Relaxed structures: P4/mbm Mo3B2(110) on F-43m CdSe(110)

2 cells of Mo3B2(110) on 2 of CdSe(110), with [001] along [001]; the film is strained by +1.7% and −2.8% in the plane and +0.4% along its normal. The learned potential PET-MAD placed the film on the substrate, for up to three pairs of terminations. DFT then relaxed up to 6 Å on each side of the interface, with the rest of the substrate held and the rest of the film rigid, and the same atoms of each slab alone.

The interface (24 B, 22 Cd, 36 Mo and 22 Se atoms), relaxed in r2SCAN+rVV10:
104
Lattice="0 6.1109 0 -8.6421 0 0 0 0 50.4" pbc="T T F"
Se -6.476 1.693 7.647
Se -2.155 1.693 7.647
Cd -8.637 0.479 8.379
Cd -4.316 0.479 8.379
Cd -6.477 3.071 9.872
Cd -2.156 3.071 9.872
Se -8.639 4.598 10.041
Se -4.318 4.598 10.041
Se -6.477 1.574 12.109
Se -2.156 1.574 12.109
Cd -8.637 0.041 12.198
Cd -4.316 0.041 12.198
Cd -6.482 3.055 14.304
Cd -2.16 3.055 14.304
Se -4.321 4.583 14.304
Se 0 4.583 14.304
Cd -4.321 0 16.464
Cd 0 0 16.464
Se -6.482 1.528 16.464
Se -2.16 1.528 16.464
Cd -6.482 3.055 18.625
Cd -2.16 3.055 18.625
Se -4.321 4.583 18.625
Se 0 4.583 18.625
Cd -4.321 0 20.785
Cd 0 0 20.785
Se -6.482 1.528 20.785
Se -2.16 1.528 20.785
Cd -6.482 3.055 22.946
Cd -2.16 3.055 22.946
Se -4.321 4.583 22.946
Se 0 4.583 22.946
Cd -8.424 0.211 24.918
Cd -4.564 0.146 24.963
Se -2.191 1.391 25.033
Se -6.471 1.839 25.287
Se -8.62 4.452 26.832
Cd -2.307 3.19 26.856
Se -4.37 4.748 27.223
Cd -6.593 4.087 28.603
Cd -0.762 5.851 28.844
Se -6.484 1.153 29.113
Cd -3.611 5.726 29.525
Se -2.319 2.672 29.711
Mo -7.518 2.642 30.97
Mo -7.566 5.743 30.992
Mo -5.377 1.122 31.432
Mo -1.124 1.113 31.37
Mo -5.452 4.18 31.449
Mo -1.033 4.155 31.357
Mo -3.291 2.669 32.179
Mo -3.268 5.726 32.259
B -7.616 1.137 32.664
B -7.606 4.191 32.656
B -4.243 1.142 33.598
B -2.268 1.153 33.555
Mo -6.069 2.66 33.562
Mo -0.451 2.663 33.576
B -4.242 4.187 33.599
B -2.273 4.178 33.553
Mo -6.077 5.72 33.558
Mo -0.45 5.718 33.616
B -7.586 1.136 34.538
B -7.579 4.19 34.546
Mo -3.258 2.663 35.069
Mo -3.255 5.717 35.076
Mo -5.419 1.136 35.722
Mo -1.107 1.136 35.717
Mo -5.421 4.189 35.722
Mo -1.104 4.188 35.716
Mo -7.58 2.663 36.38
Mo -7.58 5.718 36.38
B -3.259 1.133 36.88
B -3.259 4.189 36.88
B -8.565 1.134 37.846
B -6.596 1.135 37.846
Mo -4.739 2.658 37.847
Mo -1.78 2.665 37.846
B -8.565 4.19 37.846
B -6.596 4.19 37.846
Mo -4.739 5.713 37.847
Mo -1.78 5.72 37.846
B -3.26 1.134 38.806
B -3.26 4.189 38.806
Mo -7.581 2.661 39.332
Mo -7.581 5.717 39.332
Mo -5.418 1.133 39.963
Mo -1.101 1.133 39.963
Mo -5.418 4.189 39.963
Mo -1.101 4.189 39.963
Mo -3.261 2.662 40.661
Mo -3.261 5.717 40.661
B -7.58 1.13 41.063
B -7.58 4.186 41.063
B -4.205 1.134 42.007
B -2.317 1.137 42.011
B -4.205 4.189 42.007
B -2.317 4.192 42.011
Mo -6.08 2.657 42.069
Mo -0.441 2.658 42.067
Mo -6.08 5.712 42.069
Mo -0.441 5.713 42.067
B -7.581 1.131 42.786
B -7.581 4.186 42.786

The strained slab of P4/mbm Mo3B2(110) alone (24 B and 36 Mo atoms), relaxed in r2SCAN+rVV10:
60
Lattice="0 6.1109 0 -8.6421 0 0 0 0 25.6" pbc="T T F"
Mo -7.586 2.667 6.946
Mo -7.586 5.723 6.946
Mo -5.462 1.14 7.312
Mo -1.067 1.14 7.312
Mo -5.462 4.196 7.312
Mo -1.067 4.196 7.312
Mo -3.265 2.668 8.075
Mo -3.265 5.723 8.075
B -7.586 1.14 8.574
B -7.586 4.195 8.574
B -4.235 1.14 9.448
B -2.295 1.14 9.448
B -4.235 4.195 9.448
B -2.295 4.195 9.448
Mo -6.055 2.667 9.456
Mo -0.474 2.667 9.456
Mo -6.055 5.723 9.456
Mo -0.474 5.723 9.456
B -7.586 1.14 10.425
B -7.586 4.196 10.425
Mo -3.265 2.668 10.945
Mo -3.265 5.723 10.945
Mo -5.42 1.139 11.601
Mo -1.11 1.141 11.601
Mo -5.42 4.194 11.601
Mo -1.11 4.196 11.601
Mo -7.586 2.668 12.257
Mo -7.586 5.724 12.257
B -3.264 1.139 12.756
B -3.264 4.195 12.756
B -8.57 1.14 13.723
B -6.602 1.141 13.723
Mo -4.745 2.663 13.724
Mo -1.785 2.671 13.723
B -8.57 4.196 13.723
B -6.602 4.196 13.723
Mo -4.745 5.719 13.724
Mo -1.785 5.726 13.723
B -3.266 1.14 14.683
B -3.266 4.195 14.683
Mo -7.587 2.667 15.209
Mo -7.587 5.723 15.209
Mo -5.424 1.139 15.84
Mo -1.107 1.139 15.84
Mo -5.424 4.195 15.84
Mo -1.107 4.195 15.84
Mo -3.266 2.668 16.538
Mo -3.266 5.723 16.538
B -7.586 1.136 16.94
B -7.586 4.192 16.94
B -4.211 1.14 17.884
B -2.323 1.143 17.888
Mo -6.086 2.663 17.946
Mo -0.447 2.664 17.944
B -4.211 4.195 17.884
B -2.323 4.198 17.888
Mo -6.086 5.718 17.946
Mo -0.447 5.719 17.944
B -7.586 1.137 18.663
B -7.586 4.192 18.663

The interface (24 B, 22 Cd, 36 Mo and 22 Se atoms), relaxed in r2SCAN+rVV10:
104
Lattice="0 6.1109 0 -8.6421 0 0 0 0 48" pbc="T T F"
Se -6.476 1.693 6.546
Se -2.155 1.693 6.546
Cd -8.637 0.479 7.278
Cd -4.316 0.479 7.278
Cd -6.477 3.071 8.771
Cd -2.156 3.071 8.771
Se -8.639 4.598 8.941
Se -4.318 4.598 8.941
Se -6.477 1.574 11.008
Se -2.156 1.574 11.008
Cd -8.637 0.041 11.097
Cd -4.316 0.041 11.097
Cd -6.482 3.055 13.203
Cd -2.16 3.055 13.203
Se -4.321 4.583 13.203
Se 0 4.583 13.203
Cd -4.321 0 15.363
Cd 0 0 15.363
Se -6.482 1.528 15.363
Se -2.16 1.528 15.363
Cd -6.482 3.055 17.524
Cd -2.16 3.055 17.524
Se -4.321 4.583 17.524
Se 0 4.583 17.524
Cd -4.321 0 19.684
Cd 0 0 19.684
Se -6.482 1.528 19.684
Se -2.16 1.528 19.684
Cd -6.482 3.055 21.845
Cd -2.16 3.055 21.845
Se -4.321 4.583 21.845
Se 0 4.583 21.845
Cd -0.005 0.123 23.913
Se -6.43 1.522 24.002
Se -2.188 1.562 24.031
Cd -4.288 6.099 23.971
Se -8.594 4.455 25.864
Cd -6.395 3.036 26.161
Cd -2.204 3.108 26.214
Se -4.321 4.648 26.164
Se -1.706 1.513 28.294
Cd -0.129 5.097 28.332
Se -6.329 1.669 28.535
Cd -4.013 5.833 28.517
B -2.843 1.654 29.98
B -2.774 4.599 30.099
Mo -7.125 0.073 30.477
Mo -7.15 3.128 30.48
Mo -4.92 1.602 30.823
Mo -0.753 1.615 30.89
Mo -4.984 4.643 30.895
Mo -0.698 4.66 30.932
Mo -2.847 0.086 31.739
Mo -2.854 3.127 31.733
B -7.191 1.601 32.129
B -7.173 4.653 32.167
Mo -5.655 0.072 33.036
Mo -5.662 3.114 33.044
Mo -0.06 0.073 33.064
B -3.869 1.598 33.115
B -1.845 1.598 33.124
Mo -0.061 3.121 33.071
B -3.854 4.654 33.132
B -1.864 4.654 33.138
B -7.173 1.596 34.018
B -7.163 4.652 34.037
Mo -2.861 0.073 34.568
Mo -2.861 3.12 34.573
Mo -5.025 1.593 35.233
Mo -0.682 1.594 35.24
Mo -5.027 4.65 35.226
Mo -0.68 4.65 35.233
Mo -7.176 0.067 35.887
Mo -7.176 3.123 35.887
B -2.855 1.593 36.386
B -2.855 4.649 36.386
Mo -4.337 0.067 37.324
Mo -1.375 0.066 37.324
Mo -4.337 3.122 37.324
Mo -1.375 3.121 37.324
B -8.154 1.594 37.352
B -6.199 1.595 37.352
B -8.154 4.65 37.352
B -6.199 4.65 37.352
B -2.855 1.594 38.313
B -2.855 4.649 38.313
Mo -7.178 0.067 38.814
Mo -7.178 3.122 38.814
Mo -5.043 1.594 39.483
Mo -0.669 1.594 39.484
Mo -5.043 4.65 39.483
Mo -0.669 4.649 39.484
Mo -2.857 0.066 40.155
Mo -2.857 3.122 40.155
B -7.18 1.59 40.732
B -7.18 4.646 40.732
Mo -5.563 0.065 41.449
Mo -5.563 3.12 41.449
Mo -0.154 0.062 41.453
B -3.831 1.593 41.504
B -1.885 1.595 41.507
Mo -0.154 3.117 41.453
B -3.831 4.649 41.504
B -1.885 4.65 41.507

The strained slab of P4/mbm Mo3B2(110) alone (24 B and 36 Mo atoms), relaxed in r2SCAN+rVV10:
60
Lattice="0 6.1109 0 -8.6421 0 0 0 0 25.6" pbc="T T F"
B -2.855 1.591 7.082
B -2.855 4.646 7.082
Mo -7.176 0.063 7.522
Mo -7.176 3.119 7.522
Mo -4.971 1.591 7.812
Mo -0.738 1.591 7.812
Mo -4.971 4.646 7.812
Mo -0.738 4.646 7.812
Mo -2.854 0.063 8.678
Mo -2.854 3.119 8.678
B -7.175 1.591 9.131
B -7.175 4.646 9.131
Mo -5.652 0.063 10.027
Mo -0.056 0.063 10.027
Mo -5.652 3.119 10.027
Mo -0.056 3.119 10.027
B -3.861 1.591 10.071
B -1.847 1.591 10.071
B -3.861 4.646 10.071
B -1.847 4.646 10.071
B -7.175 1.591 10.987
B -7.175 4.646 10.987
Mo -2.854 0.063 11.516
Mo -2.854 3.119 11.516
Mo -5.022 1.591 12.195
Mo -0.686 1.591 12.196
Mo -5.022 4.646 12.195
Mo -0.686 4.646 12.196
Mo -7.175 0.064 12.844
Mo -7.175 3.119 12.844
B -2.854 1.59 13.343
B -2.854 4.646 13.343
Mo -4.336 0.064 14.281
Mo -1.374 0.062 14.281
B -8.153 1.591 14.309
B -6.198 1.592 14.309
Mo -4.336 3.119 14.281
Mo -1.374 3.118 14.281
B -8.153 4.646 14.309
B -6.198 4.647 14.309
B -2.854 1.591 15.27
B -2.854 4.646 15.27
Mo -7.177 0.063 15.771
Mo -7.177 3.119 15.771
Mo -5.042 1.591 16.44
Mo -0.668 1.59 16.442
Mo -5.042 4.646 16.44
Mo -0.668 4.646 16.442
Mo -2.856 0.063 17.112
Mo -2.856 3.118 17.112
B -7.179 1.587 17.689
B -7.179 4.643 17.689
Mo -5.562 0.062 18.406
Mo -0.153 0.059 18.41
Mo -5.562 3.117 18.406
Mo -0.153 3.114 18.41
B -3.83 1.59 18.461
B -1.884 1.592 18.464
B -3.83 4.645 18.461
B -1.884 4.647 18.464

The interface (24 B, 22 Cd, 36 Mo and 22 Se atoms), relaxed in r2SCAN+rVV10:
104
Lattice="0 6.1109 0 -8.6421 0 0 0 0 50.4" pbc="T T F"
Se -6.476 1.693 7.613
Se -2.155 1.693 7.613
Cd -8.637 0.479 8.345
Cd -4.316 0.479 8.345
Cd -6.477 3.071 9.838
Cd -2.156 3.071 9.838
Se -8.639 4.598 10.008
Se -4.318 4.598 10.008
Se -6.477 1.574 12.075
Se -2.156 1.574 12.075
Cd -8.637 0.041 12.164
Cd -4.316 0.041 12.164
Cd -6.482 3.055 14.27
Cd -2.16 3.055 14.27
Se -4.321 4.583 14.27
Se 0 4.583 14.27
Cd -4.321 0 16.43
Cd 0 0 16.43
Se -6.482 1.528 16.43
Se -2.16 1.528 16.43
Cd -6.482 3.055 18.591
Cd -2.16 3.055 18.591
Se -4.321 4.583 18.591
Se 0 4.583 18.591
Cd -4.321 0 20.751
Cd 0 0 20.751
Se -6.482 1.528 20.751
Se -2.16 1.528 20.751
Cd -6.482 3.055 22.912
Cd -2.16 3.055 22.912
Se -4.321 4.583 22.912
Se 0 4.583 22.912
Cd -0.06 0.139 24.954
Se -6.469 1.518 25.07
Se -2.235 1.579 25.109
Cd -4.309 6.087 25.066
Se -0.144 4.514 26.953
Cd -6.541 3.18 27.105
Se -4.339 4.645 27.281
Cd -2.275 2.97 27.375
Cd -0.386 5.378 29.335
Se -2.094 1.542 29.637
Se -6.148 2.12 29.552
Cd -4.207 5.75 29.66
B -7.54 2.13 31.005
B -7.497 5.173 31.059
Mo -5.999 0.61 31.809
Mo -0.398 0.623 31.82
B -2.36 2.09 31.753
Mo -5.975 3.613 31.809
Mo -0.348 3.695 31.834
B -4.048 5.168 31.864
B -2.247 5.161 31.868
B -4.136 2.117 31.971
B -7.485 2.131 32.777
B -7.499 5.193 32.788
Mo -3.163 0.597 33.349
Mo -3.156 3.636 33.31
Mo -5.328 2.123 33.937
Mo -1.016 2.128 33.891
Mo -5.309 5.173 33.883
Mo -1.017 5.181 33.912
Mo -7.484 0.594 34.58
Mo -7.491 3.65 34.575
B -3.168 2.122 35.129
B -3.17 5.172 35.129
B -8.454 2.12 36.05
B -6.528 5.179 36.045
Mo -4.678 0.589 36.075
Mo -1.663 0.599 36.07
B -6.536 2.127 36.053
Mo -1.663 3.645 36.066
Mo -4.675 3.651 36.07
B -8.447 5.175 36.051
B -3.171 2.122 37.035
B -3.171 5.178 37.035
Mo -7.492 0.595 37.534
Mo -7.492 3.65 37.534
Mo -5.326 2.12 38.186
Mo -1.017 2.123 38.186
Mo -5.326 5.176 38.186
Mo -1.017 5.178 38.186
Mo -3.171 0.595 38.83
Mo -3.171 3.65 38.83
B -7.493 2.12 39.366
B -7.493 5.176 39.366
Mo -5.959 0.592 40.331
Mo -0.384 0.593 40.332
B -4.139 2.121 40.319
B -2.203 2.122 40.32
Mo -5.959 3.648 40.331
Mo -0.384 3.648 40.332
B -4.139 5.177 40.319
B -2.203 5.177 40.32
B -7.491 2.119 41.239
B -7.491 5.175 41.239
Mo -3.171 0.594 41.694
Mo -3.171 3.65 41.694
Mo -5.339 2.12 42.443
Mo -1 2.118 42.447
Mo -5.339 5.176 42.443
Mo -1 5.173 42.447
Mo -7.497 0.592 42.853
Mo -7.497 3.648 42.853

The strained slab of P4/mbm Mo3B2(110) alone (24 B and 36 Mo atoms), relaxed in r2SCAN+rVV10:
60
Lattice="0 6.1109 0 -8.6421 0 0 0 0 25.6" pbc="T T F"
B -7.501 2.134 6.913
B -7.501 5.189 6.913
Mo -6.006 0.606 7.606
Mo -0.355 0.606 7.605
Mo -6.006 3.662 7.606
Mo -0.355 3.662 7.605
B -4.105 2.134 7.665
B -2.255 2.134 7.664
B -4.105 5.189 7.665
B -2.255 5.189 7.664
B -7.501 2.134 8.641
B -7.501 5.189 8.641
Mo -3.18 0.606 9.096
Mo -3.18 3.662 9.096
Mo -5.328 2.134 9.721
Mo -1.032 2.134 9.721
Mo -5.328 5.189 9.721
Mo -1.032 5.19 9.721
Mo -7.501 0.606 10.38
Mo -7.501 3.662 10.38
B -3.18 2.134 10.914
B -3.18 5.189 10.914
Mo -4.684 0.606 11.876
Mo -1.676 0.606 11.876
B -8.465 2.134 11.865
B -6.538 2.134 11.865
Mo -4.684 3.661 11.876
Mo -1.676 3.662 11.876
B -8.465 5.19 11.865
B -6.538 5.189 11.865
B -3.18 2.135 12.843
B -3.18 5.19 12.843
Mo -7.501 0.607 13.342
Mo -7.501 3.662 13.342
Mo -5.335 2.132 13.994
Mo -1.026 2.135 13.994
Mo -5.335 5.188 13.994
Mo -1.026 5.19 13.994
Mo -3.18 0.607 14.638
Mo -3.18 3.663 14.638
B -7.502 2.132 15.174
B -7.502 5.188 15.174
Mo -5.968 0.604 16.139
Mo -0.394 0.605 16.141
B -4.148 2.133 16.127
B -2.212 2.134 16.128
Mo -5.968 3.66 16.139
Mo -0.394 3.66 16.141
B -4.148 5.189 16.127
B -2.212 5.189 16.128
B -7.5 2.132 17.047
B -7.5 5.187 17.047
Mo -3.18 0.606 17.502
Mo -3.18 3.662 17.502
Mo -5.348 2.132 18.251
Mo -1.009 2.13 18.255
Mo -5.348 5.188 18.251
Mo -1.009 5.186 18.255
Mo -7.506 0.604 18.662
Mo -7.506 3.66 18.662
